Relaxed crystal structures

LaSc(BO3)2 (P21/m), relaxed in r2SCAN:
{"group": "P2_1/m", "cell": {"a": 7.336, "b": 5.064, "c": 6.158, "beta": 107.29}, "sites": [["La", "2e", 0.1496, 0.25, 0.2918], ["Sc", "2e", 0.6201, 0.25, 0.1883], ["B", "2e", 0.1032, 0.25, 0.7596], ["B", "2e", 0.6111, 0.25, 0.7416], ["O", "2e", 0.978, 0.25, 0.8839], ["O", "4f", 0.1579, 0.4817, 0.682], ["O", "2e", 0.6117, 0.25, 0.5248], ["O", "4f", 0.6127, 0.4794, 0.8656]]}

LaSc(BO3)2 (P21), relaxed in r2SCAN:
{"group": "P2_1", "cell": {"a": 7.67, "b": 4.942, "c": 6.175, "beta": 109.09}, "sites": [["La", "2a", 0.1675, 0.25, 0.2801], ["Sc", "2a", 0.6249, 0.2488, 0.1951], ["B", "2a", 0.1209, 0.2236, 0.7479], ["B", "2a", 0.6091, 0.2695, 0.7468], ["O", "2a", 1.0078, 0.3141, 0.8635], ["O", "2a", 0.2353, 0.3913, 0.6781], ["O", "2a", 0.6265, 0.2947, 0.5378], ["O", "2a", 0.6162, 0.4957, 0.8829], ["O", "2a", 0.119, 0.9533, 0.6852], ["O", "2a", 0.6063, 0.0296, 0.8581]]}

LaSc(BO3)2 (R-3), relaxed in r2SCAN:
{"group": "R-3", "cell": {"a": 4.978, "c": 16.524}, "sites": [["La", "3a", 0, 0, 0], ["Sc", "3b", 0, 0, 0.5], ["B", "6c", 0, 0, 0.2413], ["O", "18f", 0.0379, 0.4145, 0.9101]]}

NdSc(BO3)2 (R-3), relaxed in r2SCAN:
{"group": "R-3", "cell": {"a": 4.944, "c": 16.342}, "sites": [["Nd", "3a", 0, 0, 0], ["Sc", "3b", 0, 0, 0.5], ["B", "6c", 0, 0, 0.2423], ["O", "18f", 0.039, 0.4078, 0.9109]]}

LaSc(BO3)2 (P-1), relaxed in r2SCAN:
{"group": "P-1", "cell": {"a": 5.008, "b": 6.167, "c": 7.857, "alpha": 73.75, "beta": 89.41, "gamma": 88.35}, "sites": [["La", "2i", 0.2379, 0.2778, 0.2155], ["Sc", "2i", 0.2221, 0.2538, 0.7297], ["B", "2i", 0.2713, 0.7437, 0.4904], ["B", "2i", 0.2857, 0.7691, 0.0112], ["O", "2i", 0.0269, 0.7089, 0.0557], ["O", "2i", 0.1356, 0.6019, 0.6294], ["O", "2i", 0.1256, 0.8791, 0.3511], ["O", "2i", 0.345, 0.9207, 0.8531], ["O", "2i", 0.4537, 0.2523, 0.5073], ["O", "2i", 0.4881, 0.6462, 0.1149]]}

ScGaO3 (Pnma), relaxed in HSEsol:
{"group": "Pbnm", "cell": {"a": 4.973, "b": 5.292, "c": 7.412}, "sites": [["Sc", "4c", 0.9741, 0.0714, 0.25], ["Ga", "4b", 0, 0.5, 0], ["O", "4c", 0.1391, 0.4403, 0.25], ["O", "8d", 0.6876, 0.3087, 0.0711]]}
